Relaxed point defects in NbKN2 (Pna21)

Each is one defect in a periodic cell, named by the atoms that it adds and removes. Nearby atoms may have rearranged, and its site needn't be the most stable one. Unless it was free, the lattice is the bulk crystal's, which may come from another functional.

One interstitial He atom (HeK16N32Nb16), relaxed in r2SCAN with the lattice free:
65
Lattice="-6.0454 -8.198 -5.955 -0.0112 16.3972 0.0097 0.0293 -0.007 -11.9302" pbc="T T T"
N -5.909 0.48 -16.073
N -5.846 -7.784 -15.948
N -5.169 -2.517 -15.191
N -5.065 5.606 -15.091
K -3.302 0.997 -15.032
Nb -3.19 5.124 -14.939
K -3.279 9.204 -14.931
Nb -3.353 -3.083 -14.823
N -2.85 4.579 -13.12
N -3.267 -3.661 -12.986
N -3.916 1.638 -12.307
N -0.94 10.713 -12.265
N -0.827 2.437 -12.144
K -5.39 4.985 -12.089
N -3.948 9.71 -12.12
K -5.827 -3.088 -12.001
K -2.703 -1.018 -11.99
K -2.669 7.204 -12.011
Nb -5.778 -7.225 -11.866
Nb -5.734 1.074 -11.921
Nb -2.638 3.056 -11.939
Nb -2.769 11.233 -11.869
N -5.819 0.502 -10.081
N -2.888 3.658 -10.123
N -6.021 -7.704 -10.007
N -2.872 11.764 -10.018
N -5.119 -2.523 -9.285
N -5.153 5.678 -9.257
N -2.065 -1.633 -9.191
N -2.137 6.662 -9.249
K -3.252 1.013 -9.035
K -0.272 3.076 -9.036
Nb -3.314 5.147 -8.952
K -3.389 9.195 -8.98
K -0.296 11.254 -9.008
Nb -3.308 -3.108 -8.919
Nb -0.299 7.195 -8.947
Nb -0.243 15.296 -8.853
N -3.253 -3.666 -7.077
N -3.122 4.582 -7.119
N -0.14 7.775 -7.113
N -0.108 15.818 -7.001
N -3.968 1.598 -6.296
N -0.919 2.452 -6.338
N -3.891 9.726 -6.166
N -0.901 10.775 -6.199
K -2.799 -0.98 -6.076
K -2.707 7.194 -6.091
K -5.797 -3.086 -6.031
Nb -5.795 1.04 -5.985
Nb -2.723 3.056 -5.994
K -5.715 5.056 -5.983
Nb -5.701 -7.242 -5.865
Nb -2.756 11.272 -5.894
He -1.379 13.689 -5.259
N -2.845 3.618 -4.155
N -2.951 11.837 -4.054
N -2.084 6.659 -3.395
N -2.16 -1.582 -3.1
K -0.316 11.313 -3.083
K -0.294 3.087 -2.988
Nb -0.255 7.182 -3.02
Nb -0.318 15.35 -2.907
N -0.138 7.714 -1.166
N -0.055 15.851 -1.06
